Relaxed point defects in WSeTe (R3m)

Each is one defect in a periodic cell, named by the atoms that it adds and removes. Nearby atoms may have rearranged, and its site needn't be the most stable one. Unless it was free, the lattice is the bulk crystal's, which may come from another functional.

One W vacancy (Se16Te16W15, charge -2), relaxed in r2SCAN+rVV10:
47
Lattice="6.8378 -3.9478 -6.8308 0 7.8956 -6.8308 6.8378 3.9478 6.8308" pbc="T T T"
Te 5.144 2.976 -8.712
Te 8.545 2.974 -8.708
Te 6.847 5.927 -8.722
Te 3.372 5.959 -8.676
Te 10.325 5.966 -8.663
Te 6.841 -0.017 -8.635
W 5.121 4.96 -6.861
W 8.566 4.958 -6.86
W 6.844 1.995 -6.827
W 5.114 -0.904 -6.726
W 8.564 -0.917 -6.727
Se 5.115 2.988 -5.253
Se 3.362 5.924 -5.271
Se 6.846 5.934 -5.255
Se 10.339 5.939 -5.287
Se 6.842 0.071 -5.157
Se 8.573 2.989 -5.25
Te 5.108 6.85 -1.95
Te 6.844 9.665 -2.031
Te 5.108 0.982 -1.881
Te 8.558 0.989 -1.896
Te 3.374 3.9 -1.861
Te 6.838 3.919 -1.889
Te 10.303 3.904 -1.863
Te 8.572 6.855 -1.947
Te 1.52 0.887 -1.603
Te 12.124 0.907 -1.629
W 6.837 5.918 -0.072
W 6.844 0.016 -0.031
W 3.448 0.068 0.038
W 10.214 0.102 0.031
W 8.543 2.946 -0.02
W 5.131 2.951 -0.018
W 3.433 5.907 -0.032
W 10.25 5.91 -0.034
W 5.179 8.755 -0.038
W 8.533 8.77 -0.041
Se 6.844 9.904 1.355
Se 5.172 1.007 1.614
Se 8.499 1.014 1.625
Se 3.49 3.991 1.628
Se 6.841 3.954 1.566
Se 10.183 3.999 1.626
Se 5.144 6.845 1.581
Se 8.54 6.852 1.576
Se 1.816 1.096 1.704
Se 11.874 1.105 1.677

One W vacancy (Se16Te16W15, charge -3, atomic moments summing to 0.8 μB), relaxed in r2SCAN+rVV10:
47
Lattice="6.8378 -3.9478 -6.8308 0 7.8956 -6.8308 6.8378 3.9478 6.8308" pbc="T T T"
Te 5.137 2.971 -8.699
Te 8.544 2.972 -8.7
Te 6.843 5.925 -8.706
Te 3.374 5.961 -8.662
Te 6.839 -0.029 -8.632
Te 10.32 5.963 -8.65
W 5.078 -0.922 -6.751
W 8.603 -0.921 -6.753
W 6.842 1.984 -6.825
W 5.117 4.955 -6.85
W 8.565 4.953 -6.848
Se 3.366 5.937 -5.267
Se 6.843 5.943 -5.254
Se 10.327 5.943 -5.275
Se 6.842 0.028 -5.188
Se 5.112 2.976 -5.248
Se 8.569 2.978 -5.245
Te 6.842 9.698 -1.984
Te 5.118 0.99 -1.899
Te 8.557 0.991 -1.907
Te 3.394 3.921 -1.876
Te 6.84 3.928 -1.876
Te 10.285 3.919 -1.873
Te 5.116 6.864 -1.937
Te 8.564 6.864 -1.937
Te 1.619 0.945 -1.7
Te 12.084 0.93 -1.67
W 6.838 5.924 -0.053
W 6.843 0.035 -0.029
W 3.482 0.073 0.026
W 10.189 0.094 0.028
W 5.127 2.948 -0.022
W 8.55 2.942 -0.021
W 3.444 5.907 -0.022
W 10.233 5.906 -0.022
W 5.17 8.749 -0.019
W 8.532 8.758 -0.03
Se 6.839 9.889 1.375
Se 5.18 1.012 1.62
Se 8.494 1.015 1.631
Se 1.799 1.076 1.641
Se 6.841 3.948 1.567
Se 3.493 3.99 1.631
Se 10.186 3.99 1.632
Se 5.143 6.839 1.608
Se 8.536 6.849 1.606
Se 11.869 1.083 1.659

One W vacancy (Se16Te16W15, charge -5, atomic moments summing to 2.5 μB), relaxed in r2SCAN+rVV10:
47
Lattice="6.8378 -3.9478 -6.8308 0 7.8956 -6.8308 6.8378 3.9478 6.8308" pbc="T T T"
Te 5.133 2.967 -8.693
Te 8.55 2.967 -8.691
Te 6.841 5.919 -8.703
Te 6.841 -0.053 -8.615
Te 3.362 5.968 -8.648
Te 10.323 5.969 -8.648
W 6.84 1.97 -6.828
W 5.111 4.954 -6.844
W 8.572 4.955 -6.845
Se 5.104 2.964 -5.251
Se 8.58 2.963 -5.253
Se 6.843 5.941 -5.254
Se 3.357 5.957 -5.288
Se 10.329 5.959 -5.291
Se 6.841 -0.019 -5.24
Te 5.128 6.871 -1.951
Te 5.136 0.985 -1.93
Te 8.542 0.985 -1.934
Te 3.41 3.943 -1.937
Te 10.271 3.944 -1.937
Te 8.553 6.871 -1.946
Te 6.841 9.754 -1.911
Te 6.841 3.922 -1.817
Te 1.627 0.948 -1.701
Te 12.048 0.951 -1.708
W 6.841 0.05 -0.024
W 3.523 0.116 0.012
W 10.155 0.119 0.009
W 5.051 2.93 -0.022
W 8.63 2.927 -0.022
W 3.482 5.882 -0.022
W 10.204 5.882 -0.021
W 6.837 5.968 -0.039
W 5.157 8.714 -0.012
W 8.527 8.718 -0.011
W 1.852 3.055 0.052
W 11.829 3.055 0.051
Se 6.842 3.93 1.521
Se 6.841 9.831 1.479
Se 5.19 1.017 1.647
Se 1.804 1.079 1.622
Se 11.884 1.076 1.611
Se 5.146 6.835 1.644
Se 8.537 6.834 1.64
Se 8.492 1.016 1.651
Se 3.5 3.999 1.678
Se 10.182 3.999 1.679

One W vacancy (Se16Te16W15, charge -1, atomic moments summing to 0.7 μB), relaxed in r2SCAN+rVV10:
47
Lattice="6.8378 -3.9478 -6.8308 0 7.8956 -6.8308 6.8378 3.9478 6.8308" pbc="T T T"
Te 6.84 0.029 -8.684
Te 5.141 2.99 -8.707
Te 8.551 2.992 -8.705
Te 6.848 5.931 -8.71
Te 3.372 5.951 -8.662
Te 10.329 5.965 -8.637
W 5.152 -0.872 -6.767
W 8.528 -0.889 -6.766
W 6.848 2.001 -6.836
W 5.126 4.968 -6.847
W 8.561 4.964 -6.843
Se 5.12 2.989 -5.252
Se 3.362 5.926 -5.26
Se 10.342 5.938 -5.272
Se 6.842 0.089 -5.161
Se 8.571 2.989 -5.246
Se 6.845 5.937 -5.233
Te 6.843 9.656 -2.013
Te 5.109 0.979 -1.877
Te 8.568 0.986 -1.893
Te 3.379 3.901 -1.878
Te 6.839 3.917 -1.887
Te 10.295 3.909 -1.878
Te 5.106 6.842 -1.931
Te 8.573 6.851 -1.929
Te 1.519 0.913 -1.638
Te 12.139 0.939 -1.641
W 6.838 5.908 -0.061
W 6.848 0.008 -0.018
W 3.431 0.071 0.037
W 10.225 0.112 0.05
W 5.123 2.946 -0.022
W 8.55 2.94 -0.021
W 3.419 5.893 -0.028
W 10.261 5.898 -0.03
W 5.184 8.745 -0.019
W 8.533 8.763 -0.023
Se 6.846 9.866 1.397
Se 5.164 1.008 1.617
Se 8.5 1.019 1.636
Se 1.742 1.079 1.627
Se 11.919 1.087 1.631
Se 6.839 3.942 1.567
Se 3.466 3.972 1.622
Se 10.209 3.979 1.621
Se 5.134 6.825 1.587
Se 8.55 6.835 1.58

One interstitial Te atom (Se16Te17W16, charge -2), loosely relaxed in r2SCAN+rVV10:
49
Lattice="6.8378 -3.9478 -6.8308 0 7.8956 -6.8308 6.8378 3.9478 6.8308" pbc="T T T"
Te 8.545 4.909 -10.527
Te 6.748 0.071 -8.818
Te 3.424 5.794 -8.788
Te 5.132 2.969 -8.628
Te 8.542 2.825 -8.392
Te 6.732 5.987 -8.406
Te 10.361 5.992 -8.409
W 5.225 -1.059 -6.874
W 1.717 4.948 -6.834
W 6.731 1.859 -6.715
W 3.453 2.022 -6.749
W 4.991 4.919 -6.723
W 8.552 4.935 -6.663
Se 5.251 -2.944 -5.162
Se 6.899 -0.13 -5.211
Se 0.079 6.019 -5.219
Se 3.343 6.018 -5.208
Se 8.544 2.869 -5.131
Se 5.112 2.964 -5.086
Se 11.982 2.964 -5.086
Se 6.775 5.981 -5.145
Se 10.32 5.986 -5.139
Te 1.716 0.969 -2.034
Te 11.845 1.046 -2.043
Te 5.256 1.054 -2.038
Te 3.509 4.015 -1.966
Te 6.836 9.745 -1.94
Te 8.55 0.98 -1.812
Te 6.871 3.979 -1.783
Te 10.228 3.969 -1.771
Te 5.119 6.922 -1.794
Te 8.547 6.861 -1.803
W 3.725 -0.099 -0.212
W 13.385 -0.08 -0.213
W 1.694 3.18 -0.223
W 5.067 2.899 -0.038
W 6.772 0.161 0.092
W 10.327 0.163 0.095
W 8.536 2.905 0.066
W 3.517 5.819 0.117
W 6.801 5.967 0.083
W 5.252 8.869 0.112
Se 1.718 0.932 0.775
Se 3.364 3.817 1.605
Se 6.778 3.916 1.607
Se 10.327 3.905 1.59
Se 5.018 1.008 1.667
Se 8.547 1.004 1.719
Se 8.549 6.946 1.655

One interstitial Te atom (Se16Te17W16, charge -1, atomic moments summing to 0.8 μB), loosely relaxed in r2SCAN+rVV10:
49
Lattice="6.8378 -3.9478 -6.8308 0 7.8956 -6.8308 6.8378 3.9478 6.8308" pbc="T T T"
Te 8.531 4.927 -10.522
Te 6.749 0.076 -8.811
Te 3.432 5.792 -8.796
Te 5.131 2.962 -8.609
Te 8.547 2.837 -8.403
Te 6.73 5.988 -8.405
Te 10.36 5.988 -8.413
W 5.216 -1.045 -6.871
W 1.713 4.969 -6.847
W 6.753 1.868 -6.714
W 3.434 2.009 -6.748
W 5.001 4.919 -6.718
W 8.55 4.94 -6.664
Se 5.252 -2.954 -5.195
Se 6.904 -0.127 -5.218
Se 0.075 6.025 -5.222
Se 3.346 6.024 -5.215
Se 8.547 2.881 -5.124
Se 5.11 2.953 -5.098
Se 6.776 5.975 -5.135
Se 10.321 5.977 -5.134
Te 1.716 0.97 -2.045
Te 5.255 1.043 -2.012
Te 11.843 1.04 -2.015
Te 3.51 4.024 -1.971
Te 6.827 9.742 -1.96
Te 8.548 0.983 -1.799
Te 6.872 3.971 -1.78
Te 10.227 3.968 -1.775
Te 5.124 6.913 -1.778
Te 8.548 6.866 -1.802
W 3.685 -0.107 -0.225
W 13.421 -0.096 -0.228
W 1.705 3.178 -0.231
W 5.058 2.908 -0.036
W 6.796 0.144 0.106
W 10.301 0.142 0.104
W 8.544 2.91 0.073
W 3.502 5.822 0.117
W 6.823 5.955 0.082
W 5.249 8.87 0.112
Se 1.716 0.947 0.784
Se 5.011 0.997 1.639
Se 3.36 3.822 1.607
Se 6.776 3.911 1.609
Se 10.326 3.906 1.602
Se 8.549 6.964 1.65
Se 8.55 1.011 1.735
Se 5.15 6.904 1.731

One interstitial W atom (Se16Te16W17, charge +4), loosely relaxed in r2SCAN+rVV10:
49
Lattice="6.8378 -3.9478 -6.8308 0 7.8956 -6.8308 6.8378 3.9478 6.8308" pbc="T T T"
Te 5.13 2.948 -8.764
Te 8.545 2.945 -8.772
Te 6.848 0.007 -8.717
Te 3.416 5.897 -8.681
Te 6.845 5.895 -8.68
Te 10.23 5.905 -8.599
W 3.424 2.014 -6.872
W 6.837 2.012 -6.873
W 5.129 4.856 -6.853
W 5.131 -0.94 -6.84
W 8.514 4.806 -6.82
W 11.968 6.924 -6.777
Se 6.862 0.028 -5.276
Se 3.432 5.903 -5.263
Se 6.83 5.901 -5.263
Se 5.131 2.932 -5.228
Se 8.546 2.9 -5.213
Se 10.21 5.865 -5.221
Te 1.83 1.049 -2.052
Te 8.435 1.048 -2.052
Te 5.129 6.818 -2.063
Te 3.426 3.972 -1.921
Te 6.836 3.971 -1.921
Te 10.25 3.955 -1.885
Te 8.553 6.894 -1.941
Te 5.133 0.977 -1.849
Te 11.97 1.008 -1.829
Te 6.87 9.855 -1.769
W 3.364 0.015 -0.015
W 6.9 0.014 -0.014
W 0.405 0.342 0.018
W 9.857 0.344 0.02
W 1.754 2.947 -0.041
W 8.507 2.946 -0.04
W 5.13 3.021 -0.047
W 3.422 5.945 -0.042
W 6.837 5.945 -0.043
W 5.129 8.382 0.024
W 8.585 8.755 0.01
Se 5.132 1.008 1.516
Se 11.97 1.054 1.634
Se 3.428 3.969 1.563
Se 6.833 3.97 1.562
Se 10.238 3.976 1.555
Se 8.553 6.849 1.617
Se 6.892 9.817 1.609
Se 1.89 1.117 1.786
Se 8.373 1.116 1.789
Se 5.131 6.684 1.754

One interstitial W atom (Se16Te16W17, charge +3, atomic moments summing to 2.7 μB), relaxed in r2SCAN+rVV10:
49
Lattice="6.8378 -3.9478 -6.8308 0 7.8956 -6.8308 6.8378 3.9478 6.8308" pbc="T T T"
W 6.864 3.963 -13.63
Te 6.85 0.002 -8.722
Te 5.129 2.962 -8.712
Te 8.55 2.954 -8.713
Te 3.428 5.929 -8.714
Te 6.832 5.929 -8.714
Te 10.282 5.936 -8.656
W 5.129 -0.957 -6.857
W 6.847 1.963 -6.855
W 8.494 -1.036 -6.826
W 10.279 2.043 -6.825
W 1.732 4.925 -6.849
W 5.129 4.945 -6.85
W 8.527 4.925 -6.848
W 3.356 7.876 -6.82
W 6.903 7.876 -6.82
W 10.232 7.91 -6.799
Se 5.13 2.955 -5.259
Se 6.805 0.008 -5.231
Se 10.153 0.061 -5.23
Se 8.524 2.981 -5.234
Se 3.412 5.886 -5.229
Se 6.847 5.886 -5.229
Se 10.244 5.91 -5.231
Se 5.131 8.763 -5.221
Te 1.712 0.983 -1.878
Te 8.548 0.983 -1.878
Te 10.247 3.95 -1.892
Te 5.13 6.908 -1.885
Te 8.547 6.902 -1.882
Te 5.13 0.993 -1.799
Te 11.967 0.959 -1.823
Te 3.425 3.944 -1.801
Te 6.834 3.944 -1.8
Te 6.814 9.883 -1.826
W 8.602 2.911 0.005
W 10.249 5.911 -0.024
W 6.817 5.992 0.006
W 5.129 8.849 0.026
W 5.129 2.961 0.064
Se 11.968 1.011 1.594
Se 6.945 4.008 1.601
Se 10.293 3.956 1.6
Se 8.574 6.929 1.596
Se 6.854 9.858 1.599
Se 1.698 0.976 1.653
Se 8.563 0.976 1.654
Se 5.13 6.926 1.655
W 5.13 2.963 2.997

Se in place of one W atom (Se17Te16W15, charge +2), relaxed in r2SCAN+rVV10:
48
Lattice="6.8378 -3.9478 -6.8308 0 7.8956 -6.8308 6.8378 3.9478 6.8308" pbc="T T T"
Te 6.831 -0.011 -8.685
Te 5.131 2.949 -8.715
Te 8.541 2.966 -8.732
Te 3.391 5.926 -8.673
Te 6.848 5.907 -8.679
Te 10.283 5.923 -8.611
W 5.088 -0.94 -6.781
W 6.843 1.984 -6.837
W 5.109 4.908 -6.849
W 8.565 4.888 -6.822
W 10.088 7.931 -6.764
Se 6.848 -3.063 -6.668
Se 3.375 5.921 -5.284
Se 6.821 5.917 -5.259
Se 6.853 0.045 -5.193
Se 8.556 2.944 -5.215
Se 5.125 2.96 -5.236
Se 10.258 5.908 -5.215
Te 5.161 6.921 -1.952
Te 5.159 1 -1.936
Te 8.517 0.981 -1.902
Te 6.852 3.94 -1.88
Te 10.267 3.924 -1.864
Te 3.429 3.987 -1.897
Te 8.59 6.826 -1.949
Te 6.835 9.715 -1.868
Te 11.856 0.935 -1.799
Te 1.835 1.015 -1.836
W 8.523 8.72 -0.057
W 6.82 0.04 -0.016
W 3.581 0.051 0.02
W 8.552 2.929 -0.012
W 1.776 3.047 0.025
W 5.123 2.951 -0.037
W 6.852 5.942 -0.048
W 10.253 5.911 -0.018
W 3.429 5.962 -0.031
W 5.099 8.706 0.064
Se 6.788 9.799 1.447
Se 5.19 1.031 1.636
Se 3.482 4.015 1.595
Se 6.836 3.956 1.557
Se 10.214 3.986 1.621
Se 5.14 6.793 1.64
Se 8.537 6.859 1.619
Se 8.443 1.01 1.668
Se 2.005 1.095 1.727
Se 11.687 1.062 1.746

Se in place of one W atom (Se17Te16W15, charge +4), loosely relaxed in r2SCAN+rVV10:
48
Lattice="6.8378 -3.9478 -6.8308 0 7.8956 -6.8308 6.8378 3.9478 6.8308" pbc="T T T"
Te 5.141 2.981 -8.672
Te 8.539 2.98 -8.673
Te 6.84 5.92 -8.671
Te 6.841 -0.009 -8.645
Te 10.277 5.949 -8.635
Te 3.402 5.951 -8.633
W 5.016 -0.85 -6.774
W 8.661 -0.85 -6.768
W 6.84 1.959 -6.802
W 5.123 4.958 -6.798
W 8.557 4.956 -6.799
Se 6.838 -0.001 -5.19
Se 5.124 2.97 -5.219
Se 8.556 2.97 -5.217
Se 3.395 5.936 -5.198
Se 6.841 5.933 -5.196
Se 10.285 5.936 -5.199
Te 5.166 0.99 -1.925
Te 8.509 0.988 -1.923
Te 6.839 3.939 -1.855
Te 3.452 3.986 -1.918
Te 10.227 3.987 -1.923
Te 5.107 6.859 -1.93
Te 8.571 6.859 -1.933
Te 6.841 9.61 -1.857
Te 1.898 1.124 -1.84
Te 11.783 1.122 -1.844
W 6.836 0.016 0.015
W 5.099 2.93 -0.016
W 8.581 2.932 -0.018
W 3.435 5.915 -0.007
W 10.242 5.913 -0.009
W 6.84 5.955 -0.026
W 5.077 8.711 0.049
W 8.603 8.708 0.048
W 3.602 0.07 0.067
W 10.081 0.069 0.065
Se 1.819 1.063 1.542
Se 11.865 1.062 1.537
Se 6.842 3.948 1.544
Se 6.842 9.708 1.544
Se 5.212 1.031 1.683
Se 8.469 1.03 1.678
Se 3.504 4 1.661
Se 10.178 3.999 1.661
Se 5.135 6.81 1.655
Se 8.547 6.809 1.656
Se 6.837 3.906 6.357

Se in place of one W atom (Se17Te16W15, charge -2), relaxed in r2SCAN+rVV10:
48
Lattice="6.8378 -3.9478 -6.8308 0 7.8956 -6.8308 6.8378 3.9478 6.8308" pbc="T T T"
Te 6.838 -0.041 -8.658
Te 5.131 2.951 -8.699
Te 8.545 2.951 -8.7
Te 6.838 5.905 -8.712
Te 3.383 5.907 -8.645
Te 10.293 5.907 -8.646
W 6.838 1.967 -6.838
W 5.13 4.925 -6.841
W 8.546 4.925 -6.841
Se 6.836 -3.026 -6.656
Se 6.839 5.95 -5.265
Se 6.839 -0.002 -5.228
Se 5.124 2.954 -5.239
Se 8.553 2.954 -5.239
Se 3.418 5.898 -5.247
Se 10.26 5.896 -5.248
Te 1.807 0.978 -1.88
Te 5.143 0.991 -1.924
Te 8.533 0.991 -1.924
Te 11.869 0.976 -1.88
Te 6.839 3.946 -1.877
Te 3.43 3.967 -1.893
Te 10.246 3.966 -1.891
Te 5.138 6.905 -1.903
Te 8.538 6.906 -1.903
Te 6.837 9.818 -1.859
W 3.57 0.021 0.018
W 10.104 0.02 0.019
W 6.838 0.058 -0.039
W 5.125 2.944 -0.033
W 8.551 2.943 -0.032
W 1.819 2.979 0.022
W 11.857 2.978 0.023
W 3.448 5.912 -0.012
W 6.838 5.931 -0.028
W 10.228 5.913 -0.012
W 5.132 8.792 0.019
W 8.543 8.792 0.019
Se 5.207 1.011 1.631
Se 8.469 1.01 1.633
Se 6.839 3.938 1.568
Se 3.488 3.979 1.617
Se 10.19 3.979 1.618
Se 5.143 6.855 1.63
Se 8.534 6.855 1.63
Se 6.839 9.786 1.607
Se 2.01 1.032 1.722
Se 11.665 1.031 1.723

Se in place of one W atom (Se17Te16W15, charge -4), relaxed in r2SCAN+rVV10:
48
Lattice="6.8378 -3.9478 -6.8308 0 7.8956 -6.8308 6.8378 3.9478 6.8308" pbc="T T T"
Te 5.127 2.95 -8.692
Te 8.55 2.948 -8.689
Te 6.838 5.901 -8.697
Te 6.839 -0.043 -8.639
Te 3.371 5.911 -8.628
Te 10.305 5.912 -8.629
W 6.836 1.976 -6.832
W 5.111 4.929 -6.831
W 8.564 4.93 -6.831
Se 6.836 -2.857 -6.708
Se 6.84 -0.014 -5.256
Se 3.405 5.926 -5.254
Se 10.272 5.925 -5.253
Se 6.838 5.952 -5.263
Se 5.111 2.946 -5.235
Se 8.566 2.945 -5.238
Te 5.148 0.988 -1.951
Te 1.843 0.976 -1.936
Te 8.529 0.987 -1.949
Te 11.832 0.975 -1.938
Te 3.425 3.972 -1.949
Te 10.251 3.973 -1.946
Te 5.14 6.891 -1.902
Te 8.535 6.891 -1.902
Te 6.839 3.929 -1.838
Te 6.837 9.841 -1.798
W 3.585 0.049 0.005
W 10.09 0.047 0.007
W 6.838 0.071 -0.032
W 5.044 2.934 -0.037
W 8.631 2.933 -0.036
W 1.899 2.976 0.008
W 11.779 2.976 0.008
W 3.463 5.872 -0.009
W 6.837 5.941 -0.023
W 10.214 5.876 -0.009
W 5.128 8.753 0.035
W 8.545 8.752 0.036
Se 6.839 3.913 1.529
Se 5.207 1.02 1.639
Se 8.47 1.018 1.64
Se 5.138 6.825 1.649
Se 6.839 9.77 1.606
Se 2.023 1.032 1.739
Se 11.655 1.033 1.74
Se 3.485 3.974 1.673
Se 10.194 3.976 1.672
Se 8.538 6.824 1.65

Se in place of one W atom (Se17Te16W15, charge -6), loosely relaxed in r2SCAN+rVV10:
48
Lattice="6.8378 -3.9478 -6.8308 0 7.8956 -6.8308 6.8378 3.9478 6.8308" pbc="T T T"
Te 8.548 2.95 -8.67
Te 5.141 2.953 -8.674
Te 6.842 5.877 -8.69
Te 6.834 -0.073 -8.643
Te 3.358 5.945 -8.629
Te 10.329 5.946 -8.627
W 6.834 1.903 -6.833
W 5.093 4.96 -6.82
W 8.591 4.961 -6.821
Se 6.819 -3.503 -6.703
Se 6.837 -0.069 -5.279
Se 5.092 2.92 -5.265
Se 8.6 2.911 -5.279
Se 10.311 5.947 -5.254
Se 3.381 5.948 -5.246
Se 6.844 5.924 -5.241
Te 3.46 3.99 -2.048
Te 10.217 3.987 -2.047
Te 5.14 6.87 -1.955
Te 5.157 0.967 -1.942
Te 8.515 0.969 -1.948
Te 11.888 1.051 -1.851
Te 8.545 6.869 -1.931
Te 1.778 1.056 -1.837
Te 6.84 3.907 -1.778
Te 6.84 9.765 -1.792
W 6.84 0.038 -0.017
W 3.588 0.075 0.01
W 10.079 0.081 0.009
W 4.957 2.939 -0.036
W 8.719 2.936 -0.035
W 1.969 3.175 -0.005
W 11.707 3.161 -0.004
W 3.555 5.807 -0.018
W 10.159 5.803 -0.016
W 6.827 5.998 -0.034
W 5.124 8.664 0.028
W 8.565 8.688 0.032
Se 6.84 3.905 1.473
Se 5.205 1.018 1.649
Se 1.912 1.125 1.627
Se 11.754 1.122 1.635
Se 6.84 9.671 1.616
Se 8.468 1.019 1.655
Se 5.15 6.794 1.69
Se 8.536 6.794 1.668
Se 3.517 3.998 1.759
Se 10.165 3.996 1.762

Se in place of one W atom (Se17Te16W15, charge +3, atomic moments summing to 0.7 μB), relaxed in r2SCAN+rVV10:
48
Lattice="6.8378 -3.9478 -6.8308 0 7.8956 -6.8308 6.8378 3.9478 6.8308" pbc="T T T"
Te 6.837 -0.003 -8.698
Te 5.134 2.959 -8.735
Te 8.54 2.961 -8.737
Te 6.837 5.904 -8.677
Te 3.4 5.927 -8.634
Te 10.276 5.928 -8.635
W 5.095 -0.916 -6.794
W 8.586 -0.908 -6.8
W 6.838 1.988 -6.841
W 5.115 4.88 -6.833
W 8.562 4.882 -6.833
Se 6.842 -3.072 -6.682
Se 3.394 5.914 -5.251
Se 6.837 5.907 -5.257
Se 6.841 0.052 -5.19
Se 5.127 2.949 -5.217
Se 8.55 2.95 -5.217
Se 10.279 5.911 -5.247
Te 5.125 6.868 -1.97
Te 8.554 6.862 -1.972
Te 5.159 0.99 -1.924
Te 8.513 0.99 -1.915
Te 6.839 3.944 -1.878
Te 3.418 3.964 -1.878
Te 10.261 3.957 -1.872
Te 1.839 0.989 -1.826
Te 11.842 0.98 -1.822
Te 6.837 9.703 -1.812
W 6.831 0.035 -0.013
W 3.589 0.055 0.049
W 5.128 2.941 -0.025
W 8.545 2.942 -0.022
W 3.426 5.961 -0.029
W 6.838 5.962 -0.047
W 10.249 5.958 -0.027
W 5.103 8.67 0.011
W 8.57 8.667 0.008
W 10.09 0.052 0.051
Se 6.839 9.799 1.405
Se 3.465 4.01 1.597
Se 6.837 3.967 1.554
Se 10.214 4.006 1.599
Se 5.14 6.815 1.65
Se 5.212 1.026 1.658
Se 8.458 1.022 1.655
Se 1.992 1.087 1.731
Se 11.686 1.076 1.734
Se 8.537 6.815 1.651

Se in place of one W atom (Se17Te16W15, charge +1, atomic moments summing to 0.7 μB), relaxed in r2SCAN+rVV10:
48
Lattice="6.8378 -3.9478 -6.8308 0 7.8956 -6.8308 6.8378 3.9478 6.8308" pbc="T T T"
Te 6.836 -0.036 -8.662
Te 5.133 2.945 -8.695
Te 8.543 2.947 -8.698
Te 3.413 5.917 -8.674
Te 6.839 5.915 -8.675
Te 10.265 5.916 -8.662
W 6.839 1.964 -6.83
W 5.103 4.923 -6.838
W 8.571 4.92 -6.835
W 3.565 7.891 -6.795
W 10.107 7.893 -6.787
Se 6.838 -2.98 -6.672
Se 6.836 5.929 -5.268
Se 6.841 0.012 -5.21
Se 5.116 2.946 -5.247
Se 8.563 2.943 -5.245
Se 3.42 5.897 -5.217
Se 10.254 5.894 -5.212
Te 5.154 0.991 -1.909
Te 8.522 0.989 -1.904
Te 6.84 3.939 -1.873
Te 3.43 3.957 -1.9
Te 10.247 3.951 -1.894
Te 5.132 6.883 -1.935
Te 8.55 6.875 -1.933
Te 1.838 0.969 -1.826
Te 11.838 0.959 -1.821
Te 6.839 9.764 -1.82
W 6.836 0.049 -0.02
W 5.111 2.948 -0.026
W 8.565 2.945 -0.022
W 1.817 3.004 0.031
W 11.861 2.999 0.037
W 3.449 5.913 -0.028
W 6.838 5.941 -0.039
W 10.227 5.909 -0.024
W 5.089 8.766 0.005
W 8.588 8.771 -0.007
Se 6.833 9.865 1.38
Se 5.2 1.016 1.634
Se 8.468 1.014 1.64
Se 3.487 4.002 1.624
Se 6.838 3.951 1.555
Se 10.192 4 1.629
Se 5.144 6.846 1.623
Se 8.532 6.856 1.621
Se 2.013 1.058 1.732
Se 11.662 1.053 1.738

Te in place of one W atom (Se16Te17W15, charge +2), relaxed in r2SCAN+rVV10:
48
Lattice="6.8378 -3.9478 -6.8308 0 7.8956 -6.8308 6.8378 3.9478 6.8308" pbc="T T T"
Te 6.834 -0.005 -8.698
Te 5.129 2.964 -8.719
Te 8.545 2.97 -8.728
Te 6.84 5.903 -8.698
Te 3.372 5.937 -8.634
Te 10.304 5.934 -8.609
W 5.093 -0.903 -6.802
W 8.59 -0.887 -6.812
W 6.842 1.982 -6.846
W 5.123 4.914 -6.842
W 8.55 4.905 -6.832
Te 6.85 -3.382 -6.65
Se 3.378 5.937 -5.283
Se 10.274 5.932 -5.253
Se 6.844 0.043 -5.201
Se 5.126 2.961 -5.239
Se 8.551 2.957 -5.23
Se 6.83 5.918 -5.247
Te 5.183 0.996 -1.944
Te 8.483 0.988 -1.929
Te 11.79 1.029 -1.865
Te 1.894 1.066 -1.887
Te 3.435 3.981 -1.897
Te 6.843 3.952 -1.895
Te 10.248 3.953 -1.889
Te 5.141 6.892 -1.941
Te 8.567 6.85 -1.948
Te 6.84 9.753 -1.795
W 6.825 0.024 -0.02
W 3.606 0.092 0.016
W 10.071 0.085 0.027
W 5.143 2.943 -0.039
W 8.533 2.937 -0.031
W 3.434 5.95 -0.029
W 6.847 5.932 -0.044
W 10.244 5.925 -0.026
W 8.523 8.689 -0.002
W 5.132 8.688 0.058
Se 5.223 1.03 1.648
Se 3.48 4.003 1.589
Se 6.839 3.954 1.562
Se 10.202 3.991 1.6
Se 5.137 6.783 1.645
Se 8.545 6.814 1.639
Se 6.817 9.681 1.606
Se 8.438 1.02 1.655
Se 2.051 1.13 1.75
Se 11.637 1.118 1.753

Te in place of one W atom (Se16Te17W15, charge +4), relaxed in r2SCAN+rVV10:
48
Lattice="6.8378 -3.9478 -6.8308 0 7.8956 -6.8308 6.8378 3.9478 6.8308" pbc="T T T"
Te 6.838 3.89 -13.452
Te 6.842 0.004 -8.664
Te 5.129 2.979 -8.703
Te 8.55 2.978 -8.703
Te 3.399 5.947 -8.673
Te 6.839 5.928 -8.698
Te 10.279 5.946 -8.678
W 5.031 -0.818 -6.796
W 8.648 -0.815 -6.791
W 6.839 1.977 -6.835
W 5.111 4.95 -6.839
W 8.566 4.949 -6.84
Se 5.115 2.973 -5.254
Se 8.565 2.974 -5.254
Se 6.839 0.04 -5.204
Se 3.392 5.93 -5.237
Se 6.841 5.929 -5.246
Se 10.288 5.932 -5.24
Te 5.122 6.849 -1.983
Te 8.557 6.85 -1.98
Te 5.162 0.994 -1.939
Te 8.516 0.995 -1.942
Te 6.84 3.928 -1.883
Te 3.446 3.977 -1.945
Te 10.234 3.978 -1.947
Te 1.816 1.088 -1.763
Te 11.868 1.085 -1.766
Te 6.839 9.687 -1.771
W 6.838 5.946 -0.063
W 6.842 0.037 -0.022
W 3.605 0.05 0.023
W 10.075 0.05 0.016
W 5.092 2.939 -0.04
W 8.589 2.936 -0.042
W 3.464 5.92 -0.038
W 10.217 5.918 -0.04
W 5.051 8.666 0.006
W 8.625 8.668 0.006
Se 6.842 3.942 1.515
Se 3.514 4.026 1.639
Se 10.168 4.025 1.638
Se 5.139 6.79 1.642
Se 8.542 6.789 1.638
Se 5.212 1.031 1.65
Se 8.473 1.03 1.651
Se 1.925 1.162 1.668
Se 11.751 1.165 1.666
Se 6.839 9.528 1.665
